Relaxed structures: Pnma Ir2Si(100) on I4/mmm Ba2PbO4(112)

3 cells of Ir2Si(100) on 2 of Ba2PbO4(112), with [001] along [11-1]; the film is strained by +2.2% and −4.7% in the plane and +1.9% along its normal. The learned potential PET-MAD placed the film on the substrate, for up to three pairs of terminations. DFT then relaxed up to 6 Å on each side of the interface, with the rest of the substrate held and the rest of the film rigid, and the same atoms of each slab alone.

The interface (28 Ba, 60 Ir, 56 O, 14 Pb and 30 Si atoms), relaxed in r2SCAN+rVV10:
188
Lattice="0 7.2901 0 -12.1914 0 0 0 0 46.08" pbc="T T F"
O -8.283 0.855 6.562
O -2.187 0.855 6.562
O -11.883 6.028 6.569
O -5.788 6.028 6.569
Ba -9.299 5.891 6.823
Ba -3.203 5.891 6.823
Pb -6.361 0.521 7.407
Pb -0.265 0.521 7.407
O -12.047 2.336 8.357
O -5.951 2.336 8.357
Ba -9.257 2.063 8.572
Ba -3.161 2.063 8.572
O -10.591 7.07 8.855
O -4.496 7.07 8.855
O -7.45 6.986 9.083
O -1.354 6.986 9.083
O -9.147 4.48 9.318
O -3.051 4.48 9.318
Ba -12.156 4.708 9.412
Ba -6.06 4.708 9.412
Pb -9.137 6.397 10.31
Pb -3.041 6.397 10.31
Ba -12.171 0.811 11.149
Ba -6.075 0.811 11.149
O -9.146 1.068 11.232
O -3.05 1.068 11.232
O -10.667 5.734 11.706
O -7.62 5.734 11.706
O -4.572 5.734 11.706
O -1.524 5.734 11.706
O -6.096 3.134 12.187
O 0 3.134 12.187
Ba -9.144 3.355 12.289
Ba -3.048 3.355 12.289
Pb -6.096 5.097 13.09
Pb 0 5.097 13.09
Ba -9.144 6.839 13.892
Ba -3.048 6.839 13.892
O -6.096 7.06 13.994
O 0 7.06 13.994
O -10.667 4.46 14.475
O -7.62 4.46 14.475
O -4.572 4.46 14.475
O -1.524 4.46 14.475
O -9.144 1.86 14.956
O -3.048 1.86 14.956
Ba -6.096 2.081 15.057
Ba 0 2.081 15.057
Pb -9.144 3.823 15.859
Pb -3.048 3.823 15.859
Ba -6.096 5.564 16.661
Ba 0 5.564 16.661
O -9.144 5.786 16.762
O -3.048 5.786 16.762
O -10.667 3.186 17.243
O -7.62 3.186 17.243
O -4.572 3.186 17.243
O -1.524 3.186 17.243
O -6.096 0.586 17.724
O 0 0.586 17.724
Ba -9.144 0.807 17.826
Ba -3.048 0.807 17.826
Pb -6.096 2.549 18.628
Pb 0 2.549 18.628
Ba -9.144 4.29 19.429
Ba -3.048 4.29 19.429
O -6.096 4.511 19.531
O 0 4.511 19.531
O -10.626 1.883 19.986
O -4.583 1.916 20.016
O -1.579 1.935 19.966
O -7.628 1.938 20.065
O -3.105 6.647 20.538
O -9.016 6.586 20.604
Ba -6.141 6.845 20.589
Ba -0.019 6.875 20.57
Pb -3.06 1.317 21.431
Pb -9.147 1.282 21.473
Ba -12.091 3.104 22.114
Ba -6.12 3.031 22.164
O -3.147 3.28 22.231
O -9.259 3.314 22.284
O -1.321 0.91 22.718
O -0.538 5.428 22.714
O -10.641 0.552 22.861
O -4.659 0.773 22.911
O -6.251 5.447 22.885
Ba -3.203 5.644 23.015
O -7.668 0.856 23.074
Ba -9.026 5.646 23.281
Pb -0.16 6.925 24.131
Pb -6.093 7.12 24.264
Ba -2.343 2.321 24.704
Ba -9.496 2.115 24.864
O -2.546 7.086 24.936
O -11.967 3.11 25.011
O -8.661 4.843 25.935
O -7.202 2.325 26.22
Ir -11.545 6.627 26.574
Ir -7.123 6.162 26.653
Ir -3.277 6.741 26.678
Ir -11.782 3.718 26.89
Si -9.806 5.095 27.151
Si -7.31 1.101 27.279
Si -1.25 5.382 27.286
Ir -3.099 3.963 27.387
Si -5.089 5.173 27.419
Si -11.453 1.46 27.562
Si -3.379 1.619 27.679
Ir -7.28 3.777 27.791
Ir -9.365 0.124 28.092
Ir -5.329 0.215 28.288
Ir -1.309 0.239 28.362
Ir -9.729 3.001 28.662
Ir -1.222 2.827 28.953
Ir -5.149 2.911 28.954
Ir -11.493 5.672 29.077
Ir -3.315 5.915 29.266
Ir -7.373 5.956 29.297
Ir -7.436 1.466 29.615
Ir -11.383 1.155 29.936
Ir -3.288 1.28 30.059
Si -3.24 3.718 30.139
Si -11.442 3.578 30.237
Si -7.393 3.75 30.193
Si -9.313 7.252 30.466
Si -5.43 7.286 30.609
Si -1.238 7.241 30.677
Ir -9.403 4.897 30.905
Ir -5.34 4.931 30.922
Ir -1.27 4.905 30.902
Ir -9.386 2.171 31.527
Ir -5.389 2.176 31.574
Ir -1.216 2.17 31.606
Ir -11.412 6.542 31.884
Ir -3.3 6.548 31.918
Ir -7.39 6.582 31.907
Ir -11.428 3.824 32.617
Ir -7.365 3.824 32.617
Ir -3.301 3.824 32.617
Si -11.429 1.446 32.897
Si -7.365 1.446 32.897
Si -3.301 1.446 32.897
Si -9.396 5.091 33.303
Si -5.332 5.091 33.303
Si -1.269 5.091 33.303
Ir -9.397 0.178 33.583
Ir -5.334 0.178 33.583
Ir -1.27 0.178 33.583
Ir -9.395 2.871 34.248
Ir -5.332 2.871 34.248
Ir -1.268 2.871 34.248
Ir -11.427 5.837 34.55
Ir -7.363 5.837 34.55
Ir -3.299 5.837 34.55
Ir -11.428 1.256 35.277
Ir -7.364 1.256 35.277
Ir -3.3 1.256 35.277
Si -11.43 3.605 35.59
Si -7.366 3.605 35.59
Si -3.302 3.605 35.59
Si -9.395 0.081 36.123
Si -5.332 0.081 36.123
Si -1.268 0.081 36.123
Ir -9.395 4.909 36.141
Ir -5.332 4.909 36.141
Ir -1.268 4.909 36.141
Ir -9.393 2.322 36.892
Ir -5.329 2.322 36.892
Ir -1.265 2.322 36.892
Ir -11.425 6.481 37.176
Ir -7.362 6.481 37.176
Ir -3.298 6.481 37.176
Ir -11.422 3.961 37.927
Ir -7.358 3.961 37.927
Ir -3.294 3.961 37.927
Ir -9.399 0.265 38.642
Ir -5.336 0.265 38.642
Ir -1.272 0.265 38.642
Si -9.391 5.177 38.658
Si -5.327 5.177 38.658
Si -1.263 5.177 38.658
Si -11.427 1.558 39.051
Si -7.363 1.558 39.051
Si -3.299 1.558 39.051
Ir -9.391 2.871 39.384
Ir -5.327 2.871 39.384
Ir -1.263 2.871 39.384

The strained slab of Pnma Ir2Si(100) alone (60 Ir and 30 Si atoms), relaxed in r2SCAN+rVV10:
90
Lattice="0 7.2901 0 -12.1914 0 0 0 0 25.6" pbc="T T F"
Ir -11.377 6.524 6.445
Ir -7.314 6.524 6.445
Ir -3.25 6.524 6.445
Si -9.345 5.231 6.846
Si -5.282 5.231 6.846
Si -1.218 5.231 6.846
Si -11.377 1.516 7.228
Si -7.313 1.516 7.228
Si -3.249 1.516 7.228
Ir -11.377 3.907 7.205
Ir -7.314 3.907 7.205
Ir -3.25 3.907 7.205
Ir -9.345 0.261 7.983
Ir -5.281 0.261 7.983
Ir -1.218 0.261 7.983
Ir -9.346 2.81 8.702
Ir -5.282 2.81 8.702
Ir -1.218 2.81 8.702
Ir -11.377 5.94 8.973
Ir -7.314 5.94 8.973
Ir -3.25 5.94 8.973
Ir -11.377 1.249 9.71
Ir -7.314 1.249 9.71
Ir -3.25 1.249 9.71
Si -11.377 3.707 9.777
Si -7.314 3.707 9.777
Si -3.25 3.707 9.777
Si -9.346 7.223 10.307
Si -5.282 7.223 10.307
Si -1.218 7.223 10.307
Ir -9.345 4.894 10.605
Ir -5.282 4.894 10.605
Ir -1.218 4.894 10.605
Ir -9.345 2.153 11.321
Ir -5.282 2.153 11.321
Ir -1.218 2.153 11.321
Ir -11.378 6.526 11.624
Ir -7.314 6.526 11.624
Ir -3.25 6.526 11.624
Ir -11.377 3.794 12.322
Ir -7.314 3.794 12.322
Ir -3.25 3.794 12.322
Si -11.378 1.417 12.602
Si -7.314 1.417 12.602
Si -3.25 1.417 12.602
Si -9.345 5.061 13.009
Si -5.282 5.061 13.009
Si -1.218 5.061 13.009
Ir -9.346 0.149 13.288
Ir -5.283 0.149 13.288
Ir -1.219 0.149 13.288
Ir -9.344 2.841 13.954
Ir -5.28 2.841 13.954
Ir -1.217 2.841 13.954
Ir -11.376 5.808 14.256
Ir -7.312 5.808 14.256
Ir -3.248 5.808 14.256
Ir -11.377 1.226 14.983
Ir -7.313 1.226 14.983
Ir -3.249 1.226 14.983
Si -11.379 3.576 15.295
Si -7.315 3.576 15.295
Si -3.251 3.576 15.295
Si -9.344 0.051 15.829
Si -5.281 0.051 15.829
Si -1.217 0.051 15.829
Ir -9.344 4.88 15.847
Ir -5.281 4.88 15.847
Ir -1.217 4.88 15.847
Ir -9.342 2.292 16.598
Ir -5.278 2.292 16.598
Ir -1.214 2.292 16.598
Ir -11.374 6.452 16.882
Ir -7.311 6.452 16.882
Ir -3.247 6.452 16.882
Ir -11.371 3.932 17.633
Ir -7.307 3.932 17.633
Ir -3.243 3.932 17.633
Ir -9.348 0.235 18.348
Ir -5.285 0.235 18.348
Ir -1.221 0.235 18.348
Si -9.34 5.148 18.364
Si -5.276 5.148 18.364
Si -1.212 5.148 18.364
Si -11.376 1.528 18.756
Si -7.312 1.528 18.756
Si -3.248 1.528 18.756
Ir -9.34 2.841 19.089
Ir -5.276 2.841 19.089
Ir -1.212 2.841 19.089

The interface (28 Ba, 60 Ir, 56 O, 14 Pb and 30 Si atoms), relaxed in r2SCAN+rVV10:
188
Lattice="0 7.2901 0 -12.1914 0 0 0 0 46.08" pbc="T T F"
O -8.283 0.855 6.66
O -2.187 0.855 6.66
O -11.883 6.028 6.667
O -5.788 6.028 6.667
Ba -9.299 5.891 6.921
Ba -3.203 5.891 6.921
Pb -6.361 0.521 7.505
Pb -0.265 0.521 7.505
O -12.047 2.336 8.454
O -5.951 2.336 8.454
Ba -9.257 2.063 8.669
Ba -3.161 2.063 8.669
O -10.591 7.07 8.952
O -4.496 7.07 8.952
O -7.45 6.986 9.18
O -1.354 6.986 9.18
O -9.147 4.48 9.416
O -3.051 4.48 9.416
Ba -12.156 4.708 9.51
Ba -6.06 4.708 9.51
Pb -9.137 6.397 10.408
Pb -3.041 6.397 10.408
Ba -12.171 0.811 11.246
Ba -6.075 0.811 11.246
O -9.146 1.068 11.329
O -3.05 1.068 11.329
O -10.667 5.734 11.803
O -7.62 5.734 11.803
O -4.572 5.734 11.803
O -1.524 5.734 11.803
O -6.096 3.134 12.284
O 0 3.134 12.284
Ba -9.144 3.355 12.386
Ba -3.048 3.355 12.386
Pb -6.096 5.097 13.188
Pb 0 5.097 13.188
Ba -9.144 6.839 13.989
Ba -3.048 6.839 13.989
O -6.096 7.06 14.091
O 0 7.06 14.091
O -10.667 4.46 14.572
O -7.62 4.46 14.572
O -4.572 4.46 14.572
O -1.524 4.46 14.572
O -9.144 1.86 15.053
O -3.048 1.86 15.053
Ba -6.096 2.081 15.155
Ba 0 2.081 15.155
Pb -9.144 3.823 15.957
Pb -3.048 3.823 15.957
Ba -6.096 5.564 16.758
Ba 0 5.564 16.758
O -9.144 5.786 16.86
O -3.048 5.786 16.86
O -10.667 3.186 17.341
O -7.62 3.186 17.341
O -4.572 3.186 17.341
O -1.524 3.186 17.341
O -6.096 0.586 17.822
O 0 0.586 17.822
Ba -9.144 0.807 17.924
Ba -3.048 0.807 17.924
Pb -6.096 2.549 18.725
Pb 0 2.549 18.725
Ba -9.144 4.29 19.527
Ba -3.048 4.29 19.527
O -6.096 4.511 19.629
O 0 4.511 19.629
O -4.526 1.855 20.046
O -10.677 1.913 20.141
O -7.672 1.929 20.072
O -1.499 1.927 20.169
O -9.234 6.647 20.687
O -2.886 6.591 20.683
Ba -12.18 6.849 20.667
Ba -6.107 6.867 20.726
Pb -9.162 1.349 21.543
Pb -3.027 1.284 21.54
Ba -6.043 3.064 22.2
O -3.161 3.291 22.277
Ba -0.018 3.079 22.367
O -9.191 3.328 22.351
O -4.58 0.7 22.873
O -7.566 0.858 22.879
O -6.346 5.403 22.936
O -12.003 5.565 22.961
O -1.519 0.773 23.208
Ba -2.84 5.577 23.246
Ba -9.147 5.675 23.178
O -10.634 0.937 23.291
Pb -6.09 7.006 24.343
Pb -12.132 7.116 24.427
O -1.343 3.637 24.744
Ba -8.759 2.085 24.869
Ba -3.377 1.956 24.969
O -8.496 6.862 25.337
O -6.034 2.966 25.41
O -3.683 6.685 25.356
Ir -0.671 3.894 26.41
Ir -12.148 6.338 27.144
Ir -8.201 6.439 27.127
Ir -6.132 3.334 27.224
Ir -4.022 6.332 27.157
Ir -10.359 3.644 27.417
Si -0.232 2.073 27.899
Si -2.056 5.224 27.968
Ir -6.179 0.708 28.133
Si -6.126 5.575 28.085
Ir -2.062 0.558 28.177
Ir -10.277 0.921 28.152
Si -8.174 2.056 28.295
Si -10.129 5.802 28.303
Si -4.081 1.929 28.516
Ir -8.11 4.344 28.892
Ir -4.112 4.292 28.897
Ir -0.066 4.333 29.038
Ir -4.142 7.047 29.724
Ir -0.009 7.047 29.71
Ir -8.213 7.1 29.725
Ir -6.124 2.746 29.938
Ir -2.081 2.681 29.932
Ir -10.166 2.84 29.971
Ir -2.104 5.408 30.548
Ir -6.148 5.439 30.63
Ir -10.229 5.468 30.697
Si -10.212 0.631 30.843
Si -2.073 0.52 30.872
Si -6.155 0.553 30.886
Si -8.174 4.158 31.269
Si -4.116 4.152 31.28
Si -0.082 4.155 31.405
Ir -8.162 1.827 31.638
Ir -4.117 1.811 31.633
Ir -0.039 1.803 31.608
Ir -4.114 6.345 32.313
Ir -8.168 6.354 32.319
Ir -0.086 6.372 32.314
Ir -10.212 3.436 32.63
Ir -6.148 3.436 32.63
Ir -2.084 3.436 32.63
Ir -10.211 0.719 33.332
Ir -6.148 0.719 33.332
Ir -2.084 0.719 33.332
Si -10.212 5.631 33.612
Si -6.148 5.631 33.612
Si -2.084 5.631 33.612
Si -8.179 1.986 34.018
Si -4.116 1.986 34.018
Si -0.052 1.986 34.018
Ir -8.18 4.363 34.298
Ir -4.117 4.363 34.298
Ir -0.053 4.363 34.298
Ir -8.179 7.052 34.977
Ir -4.115 7.052 34.977
Ir -0.051 7.052 34.977
Ir -10.209 2.734 35.253
Ir -6.145 2.734 35.253
Ir -2.081 2.734 35.253
Ir -10.212 5.433 36.004
Ir -6.148 5.433 36.004
Ir -2.084 5.433 36.004
Si -10.213 0.507 36.275
Si -6.149 0.507 36.275
Si -2.085 0.507 36.275
Ir -8.178 1.784 36.842
Ir -4.115 1.784 36.842
Ir -0.051 1.784 36.842
Si -8.18 4.246 36.819
Si -4.116 4.246 36.819
Si -0.052 4.246 36.819
Ir -8.177 6.465 37.705
Ir -4.113 6.465 37.705
Ir -0.049 6.465 37.705
Ir -10.21 3.365 37.891
Ir -6.146 3.365 37.891
Ir -2.082 3.365 37.891
Ir -10.209 0.805 38.634
Ir -6.145 0.805 38.634
Ir -2.081 0.805 38.634
Si -10.213 5.641 39.046
Si -6.149 5.641 39.046
Si -2.086 5.641 39.046
Si -8.178 1.966 39.287
Si -4.114 1.966 39.287
Si -0.05 1.966 39.287
Ir -8.18 4.336 39.414
Ir -4.116 4.336 39.414
Ir -0.052 4.336 39.414

The strained slab of Pnma Ir2Si(100) alone (60 Ir and 30 Si atoms), relaxed in r2SCAN+rVV10:
90
Lattice="0 7.2901 0 -12.1914 0 0 0 0 25.6" pbc="T T F"
Ir -3.695 6.673 6.506
Si -10.435 5.815 6.787
Ir -0.229 7.162 6.757
Si -8.013 1.562 6.886
Ir -6.648 3.505 7.035
Ir -9.482 3.555 6.961
Ir -8.025 5.903 6.951
Ir -1.613 2.735 7.08
Si -5.658 5.672 7.12
Si -3.945 1.784 7.214
Si -11.582 2.271 7.342
Si -1.916 5.255 7.317
Ir -9.925 0.665 7.67
Ir -6.037 0.761 7.689
Ir -3.97 4.026 7.923
Ir -11.941 4.609 8.129
Ir -2.198 0.449 8.31
Ir -8.119 4.283 8.968
Ir -4.345 6.524 9.082
Ir -8.087 6.935 9.349
Ir -12.034 7.133 9.324
Ir -10.31 2.788 9.473
Ir -5.948 2.902 9.523
Ir -2.144 2.715 9.626
Ir -1.913 5.414 9.887
Si -6.059 0.62 10.241
Ir -10.19 5.391 10.306
Si -10.078 0.581 10.417
Si -4.019 4.095 10.435
Si -2.063 0.457 10.618
Si -0.041 4.075 10.569
Ir -6.199 5.436 10.567
Ir -8.107 1.82 11.092
Ir -4.117 1.716 11.25
Ir -0.058 1.808 11.22
Si -8.209 4.202 11.286
Ir -3.932 6.253 11.778
Ir -0.063 6.286 11.883
Ir -8.235 6.458 11.976
Ir -10.209 3.408 12.221
Ir -6.145 3.408 12.221
Ir -2.081 3.408 12.221
Ir -10.209 0.69 12.923
Ir -6.145 0.69 12.923
Ir -2.081 0.69 12.923
Si -10.209 5.603 13.203
Si -6.145 5.603 13.203
Si -2.081 5.603 13.203
Si -8.176 1.957 13.609
Si -4.113 1.957 13.609
Si -0.049 1.957 13.609
Ir -8.178 4.335 13.889
Ir -4.114 4.335 13.889
Ir -0.05 4.335 13.889
Ir -8.176 7.023 14.568
Ir -4.112 7.023 14.568
Ir -0.048 7.023 14.568
Ir -10.206 2.705 14.845
Ir -6.142 2.705 14.845
Ir -2.078 2.705 14.845
Ir -10.209 5.404 15.595
Ir -6.145 5.404 15.595
Ir -2.082 5.404 15.595
Si -10.21 0.479 15.866
Si -6.146 0.479 15.866
Si -2.082 0.479 15.866
Ir -8.176 1.755 16.433
Ir -4.112 1.755 16.433
Ir -0.048 1.755 16.433
Si -8.177 4.218 16.41
Si -4.113 4.218 16.41
Si -0.05 4.218 16.41
Ir -8.174 6.436 17.296
Ir -4.11 6.436 17.296
Ir -0.046 6.436 17.296
Ir -10.207 3.336 17.482
Ir -6.143 3.336 17.482
Ir -2.079 3.336 17.482
Ir -10.206 0.776 18.225
Ir -6.142 0.776 18.225
Ir -2.079 0.776 18.225
Si -10.21 5.612 18.637
Si -6.146 5.612 18.637
Si -2.083 5.612 18.637
Si -8.175 1.938 18.878
Si -4.111 1.938 18.878
Si -0.047 1.938 18.878
Ir -8.177 4.307 19.005
Ir -4.113 4.307 19.005
Ir -0.049 4.307 19.005

The interface (28 Ba, 60 Ir, 56 O, 14 Pb and 30 Si atoms), relaxed in r2SCAN+rVV10:
188
Lattice="0 7.2901 0 -12.1914 0 0 0 0 48" pbc="T T F"
O -8.283 0.855 7.409
O -2.187 0.855 7.409
O -11.883 6.028 7.416
O -5.788 6.028 7.416
Ba -9.299 5.891 7.67
Ba -3.203 5.891 7.67
Pb -6.361 0.521 8.254
Pb -0.265 0.521 8.254
O -12.047 2.336 9.203
O -5.951 2.336 9.203
Ba -9.257 2.063 9.418
Ba -3.161 2.063 9.418
O -10.591 7.07 9.701
O -4.496 7.07 9.701
O -7.45 6.986 9.929
O -1.354 6.986 9.929
O -9.147 4.48 10.165
O -3.051 4.48 10.165
Ba -12.156 4.708 10.259
Ba -6.06 4.708 10.259
Pb -9.137 6.397 11.157
Pb -3.041 6.397 11.157
Ba -12.171 0.811 11.995
Ba -6.075 0.811 11.995
O -9.146 1.068 12.078
O -3.05 1.068 12.078
O -10.667 5.734 12.552
O -7.62 5.734 12.552
O -4.572 5.734 12.552
O -1.524 5.734 12.552
O -6.096 3.134 13.033
O 0 3.134 13.033
Ba -9.144 3.355 13.135
Ba -3.048 3.355 13.135
Pb -6.096 5.097 13.937
Pb 0 5.097 13.937
Ba -9.144 6.839 14.738
Ba -3.048 6.839 14.738
O -6.096 7.06 14.84
O 0 7.06 14.84
O -10.667 4.46 15.321
O -7.62 4.46 15.321
O -4.572 4.46 15.321
O -1.524 4.46 15.321
O -9.144 1.86 15.802
O -3.048 1.86 15.802
Ba -6.096 2.081 15.904
Ba 0 2.081 15.904
Pb -9.144 3.823 16.705
Pb -3.048 3.823 16.705
Ba -6.096 5.564 17.507
Ba 0 5.564 17.507
O -9.144 5.786 17.609
O -3.048 5.786 17.609
O -10.667 3.186 18.09
O -7.62 3.186 18.09
O -4.572 3.186 18.09
O -1.524 3.186 18.09
O -6.096 0.586 18.571
O 0 0.586 18.571
Ba -9.144 0.807 18.672
Ba -3.048 0.807 18.672
Pb -6.096 2.549 19.474
Pb 0 2.549 19.474
Ba -9.144 4.29 20.276
Ba -3.048 4.29 20.276
O -6.096 4.511 20.378
O 0 4.511 20.378
O -1.581 1.921 20.818
O -10.633 1.929 20.863
O -7.639 1.926 20.877
O -4.59 1.932 20.916
O -3.138 6.634 21.377
Ba -12.149 6.877 21.431
Ba -6.151 6.855 21.398
O -9.094 6.64 21.483
Pb -3.041 1.3 22.307
Pb -9.144 1.356 22.348
Ba -6.136 3.041 23.003
Ba -0.02 3.063 23.032
O -2.992 3.256 23.136
O -9.073 3.366 23.141
O -1.386 0.75 23.629
O -11.946 5.454 23.567
O -6.027 5.465 23.621
O -10.651 0.882 23.82
Ba -3.252 5.596 23.809
O -4.558 0.846 23.94
O -7.61 0.855 23.897
Ba -9.162 5.721 24.051
Pb -0.024 6.915 25.067
Pb -6.117 7.05 25.087
Ba -2.752 1.938 25.764
Ba -9.41 2.228 25.769
O -2.23 6.677 25.762
O -0.478 3.261 26.159
O -9.183 7.065 26.473
O -7.182 3.552 27.019
Ir -10.863 5.978 27.273
Ir -6.448 5.662 27.424
Ir -2.715 5.871 27.414
Ir -0.464 3.908 27.959
Si -8.63 6.878 28.063
Ir -8.797 4.421 28.357
Si -4.598 6.805 28.435
Si -6.57 2.924 28.489
Ir -4.444 4.252 28.528
Si -0.587 6.406 28.525
Si -2.511 2.895 28.927
Si -10.638 2.956 28.865
Ir -6.647 0.6 29.013
Ir -10.591 0.607 29.243
Ir -2.493 0.549 29.254
Ir -6.628 5.059 29.932
Ir -2.333 5.12 29.94
Ir -10.797 5.206 29.869
Ir -8.559 2.242 30.075
Ir -0.482 2.236 30.127
Ir -4.587 2.111 30.172
Ir -8.621 6.792 30.847
Ir -4.569 6.697 30.878
Ir -0.506 6.835 30.943
Si -4.57 4.316 31.093
Si -8.649 4.406 31.093
Si -0.447 4.388 31.205
Si -6.595 0.744 31.414
Si -10.622 0.753 31.605
Si -2.571 0.759 31.605
Ir -10.611 3.129 31.802
Ir -2.545 3.126 31.844
Ir -6.59 3.087 31.861
Ir -10.645 5.842 32.548
Ir -2.531 5.845 32.575
Ir -6.608 5.85 32.553
Ir -8.613 1.471 32.846
Ir -4.568 1.468 32.848
Ir -0.484 1.505 32.843
Ir -8.622 4.213 33.556
Ir -4.558 4.213 33.556
Ir -0.494 4.213 33.556
Si -8.622 6.59 33.837
Si -4.559 6.59 33.837
Si -0.495 6.59 33.837
Si -10.654 2.945 34.243
Si -6.59 2.945 34.243
Si -2.526 2.945 34.243
Ir -10.655 0.568 34.523
Ir -6.591 0.568 34.523
Ir -2.527 0.568 34.523
Ir -10.653 5.136 35.218
Ir -6.589 5.136 35.218
Ir -2.525 5.136 35.218
Ir -8.62 2.218 35.506
Ir -4.556 2.218 35.506
Ir -0.492 2.218 35.506
Ir -8.622 6.768 36.204
Ir -4.559 6.768 36.204
Ir -0.495 6.768 36.204
Si -8.623 4.428 36.595
Si -4.559 4.428 36.595
Si -0.495 4.428 36.595
Si -10.653 0.685 36.981
Si -6.589 0.685 36.981
Si -2.525 0.685 36.981
Ir -10.653 3.15 37.187
Ir -6.589 3.15 37.187
Ir -2.525 3.15 37.187
Ir -10.651 5.778 37.895
Ir -6.588 5.778 37.895
Ir -2.524 5.778 37.895
Ir -8.618 1.48 38.068
Ir -4.554 1.48 38.068
Ir -0.491 1.48 38.068
Ir -8.62 4.225 38.977
Ir -4.556 4.225 38.977
Ir -0.492 4.225 38.977
Si -8.62 6.563 39.468
Si -4.556 6.563 39.468
Si -0.493 6.563 39.468
Ir -10.65 0.558 39.623
Ir -6.586 0.558 39.623
Ir -2.522 0.558 39.623
Si -10.651 3.115 39.735
Si -6.588 3.115 39.735
Si -2.524 3.115 39.735
Ir -8.615 1.987 40.549
Ir -4.551 1.987 40.549
Ir -0.488 1.987 40.549

The strained slab of Pnma Ir2Si(100) alone (60 Ir and 30 Si atoms), relaxed in r2SCAN+rVV10:
90
Lattice="0 7.2901 0 -12.1914 0 0 0 0 26.88" pbc="T T F"
Ir -10.673 5.667 6.89
Ir -6.609 5.667 6.89
Ir -2.545 5.667 6.89
Si -8.641 6.862 7.649
Si -4.577 6.862 7.649
Si -0.513 6.862 7.649
Ir -8.641 4.253 7.841
Ir -4.577 4.253 7.841
Ir -0.513 4.253 7.841
Si -10.673 2.909 8.019
Si -6.609 2.909 8.019
Si -2.545 2.909 8.019
Ir -10.673 0.576 8.48
Ir -6.609 0.576 8.48
Ir -2.546 0.576 8.48
Ir -10.673 5.12 9.389
Ir -6.609 5.12 9.389
Ir -2.545 5.12 9.389
Ir -8.641 2.17 9.579
Ir -4.577 2.17 9.579
Ir -0.514 2.17 9.579
Ir -8.641 6.789 10.238
Ir -4.577 6.789 10.238
Ir -0.513 6.789 10.238
Si -8.641 4.363 10.513
Si -4.577 4.363 10.513
Si -0.514 4.363 10.513
Si -10.673 0.796 10.838
Si -6.609 0.796 10.838
Si -2.546 0.796 10.838
Ir -10.673 3.118 11.271
Ir -6.61 3.118 11.271
Ir -2.546 3.118 11.271
Ir -10.673 5.893 11.959
Ir -6.609 5.893 11.959
Ir -2.545 5.893 11.959
Ir -8.641 1.487 12.24
Ir -4.578 1.487 12.24
Ir -0.514 1.487 12.24
Ir -8.641 4.241 12.958
Ir -4.577 4.241 12.958
Ir -0.514 4.241 12.958
Si -8.642 6.618 13.238
Si -4.578 6.618 13.238
Si -0.514 6.618 13.238
Si -10.673 2.973 13.644
Si -6.609 2.973 13.644
Si -2.545 2.973 13.644
Ir -10.674 0.596 13.924
Ir -6.61 0.596 13.924
Ir -2.546 0.596 13.924
Ir -10.672 5.164 14.62
Ir -6.608 5.164 14.62
Ir -2.544 5.164 14.62
Ir -8.639 2.247 14.908
Ir -4.575 2.247 14.908
Ir -0.511 2.247 14.908
Ir -8.642 6.797 15.605
Ir -4.578 6.797 15.605
Ir -0.514 6.797 15.605
Si -8.642 4.456 15.997
Si -4.578 4.456 15.997
Si -0.514 4.456 15.997
Si -10.672 0.713 16.383
Si -6.608 0.713 16.383
Si -2.544 0.713 16.383
Ir -10.672 3.179 16.589
Ir -6.608 3.179 16.589
Ir -2.545 3.179 16.589
Ir -10.671 5.806 17.297
Ir -6.607 5.806 17.297
Ir -2.543 5.806 17.297
Ir -8.637 1.509 17.469
Ir -4.574 1.509 17.469
Ir -0.51 1.509 17.469
Ir -8.639 4.253 18.379
Ir -4.575 4.253 18.379
Ir -0.512 4.253 18.379
Si -8.639 6.592 18.87
Si -4.575 6.592 18.87
Si -0.512 6.592 18.87
Ir -10.669 0.586 19.025
Ir -6.605 0.586 19.025
Ir -2.541 0.586 19.025
Si -10.671 3.143 19.137
Si -6.607 3.143 19.137
Si -2.543 3.143 19.137
Ir -8.634 2.016 19.951
Ir -4.571 2.016 19.951
Ir -0.507 2.016 19.951
